Relaxed surfaces of Li3AsO4 (Pmn21)

Miller indices refer to the conventional cell with roughly a = 6.3 Å, b = 5.4 Å, c = 5.0 Å. A slab's termination, or an adsorbate's site, needn't be the most stable one. Unless it was free, the lattice is the bulk crystal's, which may come from another functional.

A (010) slab (4 As, 12 Li and 16 O atoms), relaxed in r2SCAN:
32
Lattice="4.9433 0 0 0 6.2498 0 0 0 22.9776" pbc="T T F"
O 3.064 1.72 7.127
O 3.064 4.529 7.127
Li 4.929 1.568 7.193
Li 4.929 4.681 7.193
O 0.804 3.125 7.84
Li 2.53 0 7.891
As 2.511 3.125 7.873
O 0.55 0 8.122
O 3.015 3.125 9.502
As 0.009 0 9.736
Li 0.05 3.125 9.706
O 3.263 0 9.76
O 0.571 1.389 10.521
O 0.571 4.86 10.521
Li 2.524 1.584 10.57
Li 2.524 4.666 10.57
Li 0.052 1.541 12.407
Li 0.052 4.709 12.407
O 3.042 1.735 12.456
O 3.042 4.514 12.456
O 0.791 3.125 13.217
As 2.481 3.125 13.241
Li 2.522 0 13.271
O 0.544 0 13.475
O 3.021 3.125 14.855
As 0.039 0 15.105
O 3.276 0 15.138
Li 0.058 3.125 15.086
Li 2.458 1.556 15.784
Li 2.458 4.693 15.784
O 0.593 1.404 15.85
O 0.593 4.845 15.85

A (110) slab (6 As, 18 Li and 24 O atoms), relaxed in r2SCAN:
48
Lattice="4.9433 0 0 0 8.2372 0 0 0 25.5853" pbc="T T F"
Li 2.473 7.566 7.188
O 0.596 7.763 7.193
Li 4.938 5.991 7.472
O 3.062 5.803 7.557
O 0.616 2.153 8.158
Li 2.474 2.32 8.192
O 3.282 0.621 8.347
As 0.047 0.59 8.378
O 0.794 5.236 9.014
As 2.489 5.259 9.045
Li 0.052 3.498 9.403
O 3.043 3.687 9.361
O 0.543 0.031 9.91
Li 2.525 8.189 10.07
O 3.014 6.303 10.274
Li 0.047 6.431 10.424
Li 2.516 2.927 11.128
O 0.55 3.047 11.262
Li 0.046 1.158 11.418
O 3.03 1.063 11.591
Li 2.514 5.844 12.102
O 0.563 5.66 12.182
As 0.006 4.088 12.48
O 3.257 4.109 12.503
O 0.785 0.511 13.082
As 2.478 0.532 13.105
O 3.035 7.197 13.403
Li 0.042 7.013 13.483
O 0.558 3.557 13.994
Li 2.517 3.462 14.167
O 3.022 1.573 14.323
Li 0.044 1.693 14.457
Li 2.519 6.426 15.161
O 0.543 6.554 15.312
Li 0.053 4.668 15.515
O 3.014 4.588 15.675
O 0.571 0.933 16.225
Li 2.523 1.121 16.182
As 0.018 7.598 16.541
O 3.266 7.621 16.572
O 0.811 3.999 17.239
As 2.518 4.03 17.207
Li 0.002 2.3 17.394
O 3.087 2.467 17.427
O 0.591 7.054 18.029
Li 2.466 6.866 18.113
O 3.068 5.094 18.393
Li 0.001 5.291 18.397

A (230) slab (14 As, 42 Li and 56 O atoms), relaxed in r2SCAN:
112
Lattice="4.9433 0 0 0 21.6034 0 0 0 26.4698" pbc="T T F"
Li 4.939 3.271 7.14
O 3.069 3.055 7.186
Li 2.475 4.851 7.176
O 0.599 5.061 7.209
O 0.799 2.2 8.485
As 2.504 2.21 8.531
O 3.283 5.92 8.546
O 3.06 0.624 8.593
As 0.047 5.883 8.573
Li 4.925 0.534 8.724
O 0.616 7.458 8.659
Li 2.475 7.616 8.721
Li 4.939 11.357 8.712
Li 2.474 12.958 8.725
O 3.064 11.159 8.763
O 0.597 13.15 8.764
O 3.003 3.04 9.935
O 0.54 5.04 9.97
Li 0.045 3.146 10.107
Li 2.524 4.923 10.104
Li 0.053 8.544 10.137
O 3.044 8.739 10.131
O 0.795 10.327 10.086
As 2.49 10.343 10.12
As 0.048 13.977 10.127
O 3.284 14.014 10.104
Li 2.522 21.142 10.117
O 0.618 15.553 10.198
Li 2.476 15.718 10.255
O 3.057 19.271 10.3
Li 4.925 19.423 10.277
O 0.545 21.246 10.317
O 3.014 11.137 11.525
O 0.545 13.141 11.528
Li 2.519 2.246 11.643
O 0.797 18.428 11.634
As 0.003 0.446 11.718
O 3.257 0.458 11.738
O 0.564 2.042 11.696
Li 0.047 5.864 11.664
Li 2.517 7.655 11.72
Li 0.049 11.235 11.696
Li 2.527 13.03 11.666
Li 0.053 16.646 11.672
O 3.044 16.846 11.656
As 2.494 18.453 11.657
O 3.03 5.735 11.813
O 0.552 7.751 11.878
O 3.023 19.219 13.074
O 0.563 21.236 13.093
Li 0.044 3.132 13.236
O 3.034 3.324 13.189
O 0.786 4.91 13.174
As 2.48 4.925 13.198
Li 2.515 10.335 13.234
Li 0.051 13.965 13.219
Li 2.522 15.764 13.235
Li 0.05 19.306 13.234
As 0.008 8.542 13.272
O 3.258 8.558 13.296
O 0.563 10.144 13.28
Li 2.523 21.106 13.251
O 3.035 13.835 13.376
O 0.552 15.851 13.396
O 3.023 5.716 14.592
Li 0.046 5.812 14.75
O 0.559 7.732 14.657
O 0.785 13.009 14.732
Li 0.055 0.438 14.804
Li 2.52 2.232 14.774
Li 2.518 7.603 14.806
Li 0.047 11.222 14.827
O 3.036 11.425 14.774
As 2.475 13.021 14.752
As 0.022 16.618 14.813
O 3.269 16.642 14.835
O 0.573 18.225 14.814
Li 2.525 18.425 14.798
O 3.017 0.326 14.942
O 0.543 2.33 14.945
O 3.016 13.824 16.152
Li 2.453 15.647 16.193
O 0.585 15.799 16.17
Li 0.005 19.352 16.214
As 0.019 3.125 16.35
O 0.572 4.728 16.339
Li 2.525 4.923 16.333
O 3.09 19.517 16.272
As 2.52 21.094 16.343
O 3.267 3.141 16.384
Li 0.053 8.544 16.366
Li 2.516 10.322 16.362
Li 0.051 13.928 16.353
O 0.812 21.056 16.365
O 3.012 8.428 16.499
O 0.531 10.427 16.535
O 3.068 0.317 17.705
Li 0.002 0.509 17.745
O 0.592 2.308 17.707
Li 0.003 5.851 17.749
Li 2.453 12.934 17.746
Li 2.467 2.111 17.758
O 3.088 6.009 17.811
O 0.811 7.547 17.924
As 2.518 7.585 17.897
As 0.032 11.257 17.939
O 0.588 12.843 17.877
O 3.271 11.267 17.985
O 3.071 8.406 19.26
Li 0.003 8.616 19.294
Li 2.468 10.196 19.33
O 0.598 10.412 19.284

A (120) slab (10 As, 30 Li and 40 O atoms), relaxed in r2SCAN:
80
Lattice="4.9433 0 0 0 13.6026 0 0 0 27.1957" pbc="T T F"
Li 4.941 3.695 7.142
O 3.071 3.472 7.161
Li 2.477 5.26 7.361
O 0.601 5.467 7.419
O 3.061 0.894 8.284
Li 4.927 0.787 8.397
O 0.801 2.471 8.352
As 2.506 2.477 8.4
O 3.284 6.167 8.845
As 0.048 6.126 8.868
O 0.617 7.681 9.141
Li 2.477 7.834 9.22
O 3.055 11.352 9.672
Li 4.926 11.502 9.663
Li 2.524 13.236 9.673
O 3.004 3.144 9.889
O 0.543 13.317 9.879
Li 0.045 3.228 10.071
O 0.541 5.125 10.157
Li 2.525 4.994 10.276
Li 0.054 8.586 10.74
O 3.044 8.79 10.749
O 0.796 10.365 10.909
As 2.493 10.386 10.928
As 0.007 0.36 11.36
O 3.26 0.369 11.389
O 0.567 1.948 11.516
Li 2.521 2.157 11.49
Li 0.048 5.746 11.935
O 3.032 5.603 12.067
Li 2.519 7.522 12.2
O 0.554 7.593 12.371
O 3.021 10.994 12.422
Li 0.05 11.067 12.608
O 0.571 13.003 12.636
Li 2.523 12.849 12.773
O 3.037 3.046 13.148
Li 0.047 2.852 13.175
O 0.788 4.622 13.321
As 2.481 4.636 13.347
As 0.01 8.212 13.849
O 3.26 8.226 13.874
O 0.566 9.802 14.048
Li 2.518 9.996 14.021
Li 0.052 -0.001 14.423
Li 2.522 1.781 14.588
O 3.042 13.448 14.56
O 0.55 1.854 14.774
O 3.025 5.254 14.825
Li 0.048 5.326 14.996
O 0.56 7.245 15.129
Li 2.52 7.102 15.261
Li 0.049 10.691 15.706
O 3.038 10.9 15.68
O 0.788 12.479 15.807
As 2.478 12.488 15.835
As 0.021 2.462 16.268
O 3.267 2.483 16.287
O 0.572 4.058 16.447
Li 2.526 4.262 16.456
Li 0.053 7.853 16.92
O 3.012 7.723 17.038
Li 2.517 9.619 17.125
O 0.532 9.704 17.307
O 3.015 13.134 17.317
Li 2.454 1.346 17.533
O 0.584 1.496 17.524
Li 0.052 13.215 17.523
Li 0.005 5.014 17.975
O 3.089 5.167 18.055
As 2.519 6.722 18.327
O 0.813 6.68 18.351
As 0.034 10.371 18.796
O 3.273 10.376 18.844
Li 2.456 12.061 18.798
O 0.589 11.954 18.912
O 3.072 7.381 19.776
Li 0.005 7.588 19.834
O 0.599 9.376 20.034
Li 2.47 9.153 20.054
